Relaxed point defects in CuZr4N2 (I4/mmm)

Each is one defect in a periodic cell, named by the atoms that it adds and removes. Nearby atoms may have rearranged, and its site needn't be the most stable one. Unless it was free, the lattice is the bulk crystal's, which may come from another functional.

One N vacancy (Cu9N17Zr36), relaxed in r2SCAN:
62
Lattice="9.7442 0 0 -4.8721 -4.8721 10.1664 0 -19.4885 20.3328" pbc="T T T"
Zr 0 -3.225 4.013
Zr 3.241 -3.241 4.002
Zr 6.503 -3.241 4.002
Zr 1.608 -4.872 6.161
Zr 4.872 -4.872 6.153
Zr 8.136 -4.872 6.161
N 3.254 -3.254 6.248
N 6.49 -3.254 6.248
N 0 -3.248 6.26
Zr 0 -6.539 8.474
Zr 3.252 -6.493 8.482
Zr 6.493 -6.493 8.482
Cu 4.872 -8.148 10.126
Cu -1.596 -4.872 10.126
Cu 1.596 -4.872 10.126
Cu -1.645 -8.099 10.2
Cu 1.645 -8.099 10.2
Zr 3.254 -9.744 11.845
Zr 6.49 -9.744 11.845
Zr -3.249 -6.496 11.835
Zr 0 -6.49 11.845
Zr 3.249 -6.496 11.835
Zr 0 -9.744 11.857
N 0 -12.997 14.064
N 3.233 -12.977 14.051
N 6.512 -12.977 14.051
N -3.253 -9.744 14.064
N 0 -9.744 14.059
N 3.253 -9.744 14.064
Zr -1.631 -11.375 14.169
Zr 1.631 -11.375 14.169
Zr 4.872 -11.392 14.18
Zr 0 -13.008 16.328
Zr 3.238 -12.982 16.339
Zr 6.506 -12.982 16.339
N 1.624 -14.616 16.427
N 8.12 -14.616 16.427
N -1.618 -11.362 16.414
N 1.618 -11.362 16.414
N 4.872 -11.368 16.427
Zr 1.621 -17.868 18.649
Zr 8.124 -17.868 18.649
Zr 4.872 -17.821 18.64
Zr -1.667 -14.616 18.64
Zr 1.667 -14.616 18.64
Zr 4.872 -14.616 18.754
Cu 0 -19.488 20.338
Cu 0 -16.212 20.292
Cu -3.227 -16.261 20.367
Cu 3.227 -16.261 20.367
Zr -1.624 -17.865 22.001
Zr 1.624 -17.865 22.001
Zr 4.872 -17.87 22.011
N -1.639 -21.128 24.218
N 1.639 -21.128 24.218
N 4.872 -21.108 24.231
Zr 0 -19.488 24.242
Zr -3.225 -19.488 24.346
Zr 3.225 -19.488 24.346
Zr -1.634 -21.123 26.506
Zr 1.634 -21.123 26.506
Zr 4.872 -21.096 26.494
